Relaxed structures: Ru6In5P

In Ru6In5P, every In atom was replaced by Zn or Cd. Each began in the structure of Ru6In5P, and the atoms and the lattice relaxed within its symmetry.

Ru6Zn5P (Immm), relaxed in PBEsol:
{"group": "Immm", "cell": {"a": 4.142, "b": 6.056, "c": 12.492}, "sites": [["P", "2c", 0, 0, 0.5], ["Ru", "4g", 0, 0.2854, 0], ["Ru", "8l", 0, 0.2323, 0.3461], ["Zn", "2b", 0, 0.5, 0.5], ["Zn", "4i", 0, 0, 0.1643], ["Zn", "4j", 0, 0.5, 0.1869]]}

Ru6Cd5P (Immm), spin-polarized, relaxed in PBEsol:
{"group": "Immm", "cell": {"a": 4.344, "b": 6.578, "c": 13.122}, "sites": [["Cd", "2b", 0, 0.5, 0.5], ["Cd", "4i", 0, 0, 0.1588], ["Cd", "4j", 0, 0.5, 0.2006], ["P", "2c", 0, 0, 0.5], ["Ru", "4g", 0, 0.3173, 0], ["Ru", "8l", 0, 0.2126, 0.3581]]}

Ru6Cd5P (Immm), held on the lattice of Ru6In5P, relaxed in r2SCAN:
{"group": "Immm", "cell": {"a": 4.444, "b": 6.392, "c": 13.315}, "sites": [["Cd", "2b", 0, 0.5, 0.5], ["Cd", "4i", 0, 0, 0.1607], ["Cd", "4j", 0, 0.5, 0.1998], ["P", "2c", 0, 0, 0.5], ["Ru", "4g", 0, 0.3153, 0], ["Ru", "8l", 0, 0.2131, 0.3587]]}

Ru6Cd5P (Immm), held on the lattice of Ru6In5P, relaxed in PBEsol:
{"group": "Immm", "cell": {"a": 4.416, "b": 6.375, "c": 13.247}, "sites": [["Cd", "2b", 0, 0.5, 0.5], ["Cd", "4i", 0, 0, 0.1608], ["Cd", "4j", 0, 0.5, 0.1987], ["P", "2c", 0, 0, 0.5], ["Ru", "4g", 0, 0.3121, 0], ["Ru", "8l", 0, 0.2137, 0.3578]]}
